Relaxed structures from a DFT study of the reaction SnH4(g) + H* → SnH3* + H2(g) (exchange with a surface group; the two bonds swap partners) at a surface Si atom that is rebonded to a step on H-covered Si(001)-2×1 with rebonded SB steps

They can include metastable forms and reference structures, such as a clean host or a free molecule. Learned potentials proposed many of the starting structures, and made any amorphous part.

A slab (H94Si204Sn), relaxed in r2SCAN+rVV10 with the first 128 atoms held:
299
Lattice="15.3748 0 0 0 30.7495 0 0 0 25" pbc="T T F"
H 1.922 0.789 6
H 5.766 0.789 6
H 9.609 0.789 6
H 13.453 0.789 6
H 1.922 3.055 6
H 5.766 3.055 6
H 9.609 3.055 6
H 13.453 3.055 6
H 1.922 4.633 6
H 5.766 4.633 6
H 9.609 4.633 6
H 13.453 4.633 6
H 1.922 6.899 6
H 5.766 6.899 6
H 9.609 6.899 6
H 13.453 6.899 6
H 1.922 8.476 6
H 5.766 8.476 6
H 9.609 8.476 6
H 13.453 8.476 6
H 1.922 10.742 6
H 5.766 10.742 6
H 9.609 10.742 6
H 13.453 10.742 6
H 1.922 12.32 6
H 5.766 12.32 6
H 9.609 12.32 6
H 13.453 12.32 6
H 1.922 14.586 6
H 5.766 14.586 6
H 9.609 14.586 6
H 13.453 14.586 6
H 1.922 16.164 6
H 5.766 16.164 6
H 9.609 16.164 6
H 13.453 16.164 6
H 1.922 18.43 6
H 5.766 18.43 6
H 9.609 18.43 6
H 13.453 18.43 6
H 1.922 20.007 6
H 5.766 20.007 6
H 9.609 20.007 6
H 13.453 20.007 6
H 1.922 22.273 6
H 5.766 22.273 6
H 9.609 22.273 6
H 13.453 22.273 6
H 1.922 23.851 6
H 5.766 23.851 6
H 9.609 23.851 6
H 13.453 23.851 6
H 1.922 26.117 6
H 5.766 26.117 6
H 9.609 26.117 6
H 13.453 26.117 6
H 1.922 27.695 6
H 5.766 27.695 6
H 9.609 27.695 6
H 13.453 27.695 6
H 1.922 29.961 6
H 5.766 29.961 6
H 9.609 29.961 6
H 13.453 29.961 6
Si 1.922 1.922 6.968
Si 5.766 1.922 6.968
Si 9.609 1.922 6.968
Si 13.453 1.922 6.968
Si 1.922 5.766 6.968
Si 5.766 5.766 6.968
Si 9.609 5.766 6.968
Si 13.453 5.766 6.968
Si 1.922 9.609 6.968
Si 5.766 9.609 6.968
Si 9.609 9.609 6.968
Si 13.453 9.609 6.968
Si 1.922 13.453 6.968
Si 5.766 13.453 6.968
Si 9.609 13.453 6.968
Si 13.453 13.453 6.968
Si 1.922 17.297 6.968
Si 5.766 17.297 6.968
Si 9.609 17.297 6.968
Si 13.453 17.297 6.968
Si 1.922 21.14 6.968
Si 5.766 21.14 6.968
Si 9.609 21.14 6.968
Si 13.453 21.14 6.968
Si 1.922 24.984 6.968
Si 5.766 24.984 6.968
Si 9.609 24.984 6.968
Si 13.453 24.984 6.968
Si 1.922 28.828 6.968
Si 5.766 28.828 6.968
Si 9.609 28.828 6.968
Si 13.453 28.828 6.968
Si 0 1.922 8.327
Si 3.844 1.922 8.327
Si 7.687 1.922 8.327
Si 11.531 1.922 8.327
Si 0 5.766 8.327
Si 3.844 5.766 8.327
Si 7.687 5.766 8.327
Si 11.531 5.766 8.327
Si 0 9.609 8.327
Si 3.844 9.609 8.327
Si 7.687 9.609 8.327
Si 11.531 9.609 8.327
Si 0 13.453 8.327
Si 3.844 13.453 8.327
Si 7.687 13.453 8.327
Si 11.531 13.453 8.327
Si 0 17.297 8.327
Si 3.844 17.297 8.327
Si 7.687 17.297 8.327
Si 11.531 17.297 8.327
Si 0 21.14 8.327
Si 3.844 21.14 8.327
Si 7.687 21.14 8.327
Si 11.531 21.14 8.327
Si 0 24.984 8.327
Si 3.844 24.984 8.327
Si 7.687 24.984 8.327
Si 11.531 24.984 8.327
Si 0 28.828 8.327
Si 3.844 28.828 8.327
Si 7.687 28.828 8.327
Si 11.531 28.828 8.327
Si 0 3.844 9.63
Si 3.844 3.844 9.63
Si 7.688 3.844 9.63
Si 11.53 3.844 9.63
Si 3.863 11.526 9.615
Si 7.667 11.527 9.615
Si 11.554 11.527 9.613
Si 15.356 11.526 9.616
Si 3.863 26.911 9.616
Si 7.668 26.911 9.615
Si 11.551 26.911 9.616
Si 15.355 26.911 9.616
Si 3.868 15.38 9.668
Si 7.663 15.38 9.669
Si 11.557 15.38 9.669
Si 15.35 15.38 9.669
Si 3.876 19.218 9.711
Si 7.654 19.218 9.711
Si 11.564 19.218 9.711
Si 15.342 19.218 9.711
Si 3.868 23.057 9.669
Si 7.662 23.056 9.669
Si 11.556 23.056 9.669
Si 15.35 23.057 9.669
Si 3.846 7.718 9.795
Si 7.685 7.718 9.794
Si 11.533 7.718 9.795
Si 15.373 7.718 9.795
Si 3.846 30.719 9.795
Si 7.686 30.719 9.795
Si 11.533 30.719 9.794
Si 15.372 30.719 9.795
Si 1.922 3.844 10.944
Si 5.766 3.843 10.944
Si 9.609 3.845 10.946
Si 13.453 3.844 10.944
Si 1.922 11.497 10.869
Si 9.612 11.501 10.861
Si 1.922 26.939 10.869
Si 9.609 26.94 10.869
Si 5.765 11.578 10.958
Si 13.454 11.579 10.959
Si 1.922 15.38 10.954
Si 9.61 15.382 10.953
Si 1.922 19.218 11.006
Si 9.609 19.218 11.006
Si 1.922 23.056 10.953
Si 9.609 23.056 10.953
Si 5.766 26.857 10.958
Si 13.453 26.857 10.958
Si 5.765 15.427 11.072
Si 13.453 15.427 11.073
Si 5.766 23.009 11.073
Si 13.453 23.008 11.073
Si 1.922 7.758 11.234
Si 5.766 7.776 11.246
Si 9.608 7.757 11.234
Si 13.453 7.777 11.245
Si 5.765 19.218 11.174
Si 13.453 19.218 11.174
Si 1.922 30.679 11.234
Si 5.766 30.659 11.245
Si 9.61 30.68 11.234
Si 13.453 30.659 11.245
Si 1.922 13.393 12.162
Si 9.613 13.393 12.158
Si 1.922 25.043 12.161
Si 9.61 25.043 12.161
Si 5.762 13.469 12.336
Si 13.453 13.469 12.339
Si 1.922 17.269 12.304
Si 9.609 17.269 12.304
Si 1.922 21.167 12.304
Si 9.609 21.168 12.304
Si 5.766 24.966 12.338
Si 13.453 24.966 12.338
Si 1.922 2.01 12.429
Si 5.765 2.003 12.426
Si 9.609 2.01 12.429
Si 13.453 2.003 12.427
Si 1.922 5.678 12.429
Si 5.766 5.683 12.427
Si 9.608 5.679 12.432
Si 13.453 5.684 12.427
Si 1.922 9.849 12.525
Si 9.607 9.854 12.512
Si 1.921 28.588 12.525
Si 9.609 28.588 12.525
Si 5.767 9.878 12.56
Si 13.453 9.878 12.56
Si 5.765 17.271 12.555
Si 13.453 17.272 12.556
Si 5.765 21.164 12.556
Si 13.453 21.164 12.556
Si 5.765 28.557 12.559
Si 13.453 28.557 12.559
Si -0.001 2.638 13.642
Si 3.845 2.639 13.642
Si 7.685 2.637 13.642
Si 11.532 2.639 13.642
Si 3.845 5.05 13.642
Si 7.685 5.048 13.644
Si 15.373 5.049 13.642
Si 11.532 5.051 13.644
Si 0.062 13.133 13.568
Si 3.781 13.131 13.569
Si 7.75 13.135 13.559
Si 11.469 13.131 13.569
Si 0.063 25.303 13.567
Si 3.781 25.303 13.567
Si 7.75 25.303 13.567
Si 11.469 25.302 13.567
Si 0.024 10.634 13.737
Si 3.821 10.631 13.739
Si 7.715 10.632 13.742
Si 11.503 10.632 13.732
Si 0.023 27.802 13.736
Si 3.82 27.802 13.736
Si 7.711 27.802 13.737
Si 11.507 27.801 13.736
Si 0.116 17.18 13.804
Si 3.728 17.18 13.803
Si 7.803 17.179 13.804
Si 11.415 17.179 13.804
Si 0.116 21.256 13.804
Si 3.728 21.256 13.804
Si 7.803 21.255 13.804
Si 11.416 21.255 13.804
Si 0.712 15.067 14.9
Si 3.133 15.067 14.9
Si 8.398 15.064 14.9
Si 10.818 15.065 14.901
Si 0.712 23.369 14.9
Si 3.133 23.369 14.901
Si 8.399 23.369 14.9
Si 10.819 23.369 14.9
H 0 2.113 15.04
H 3.845 2.113 15.039
H 7.685 2.11 15.039
H 11.531 2.113 15.039
H -0.001 5.575 15.039
H 3.844 5.577 15.04
H 7.683 5.57 15.043
H 11.533 5.576 15.041
Si 0.714 19.218 14.981
Si 3.129 19.218 14.98
Si 8.402 19.217 14.98
Si 10.817 19.217 14.981
H 0.041 10.142 15.146
H 3.8 10.14 15.148
H 11.478 10.136 15.141
H 0.039 28.293 15.146
H 3.804 28.294 15.145
H 7.727 28.293 15.146
H 11.492 28.292 15.146
H 8.591 8.187 16.156
Sn 7.858 9.736 16.151
H 0.228 15.067 16.314
H 3.617 15.067 16.314
H 7.912 15.062 16.312
H 11.302 15.065 16.315
H 0.228 23.368 16.313
H 3.616 23.369 16.314
H 7.915 23.369 16.313
H 11.304 23.369 16.314
H 0.221 19.218 16.391
H 3.622 19.217 16.39
H 7.909 19.218 16.39
H 11.309 19.218 16.391
H 6.31 9.603 16.87
H 8.809 10.782 17.119
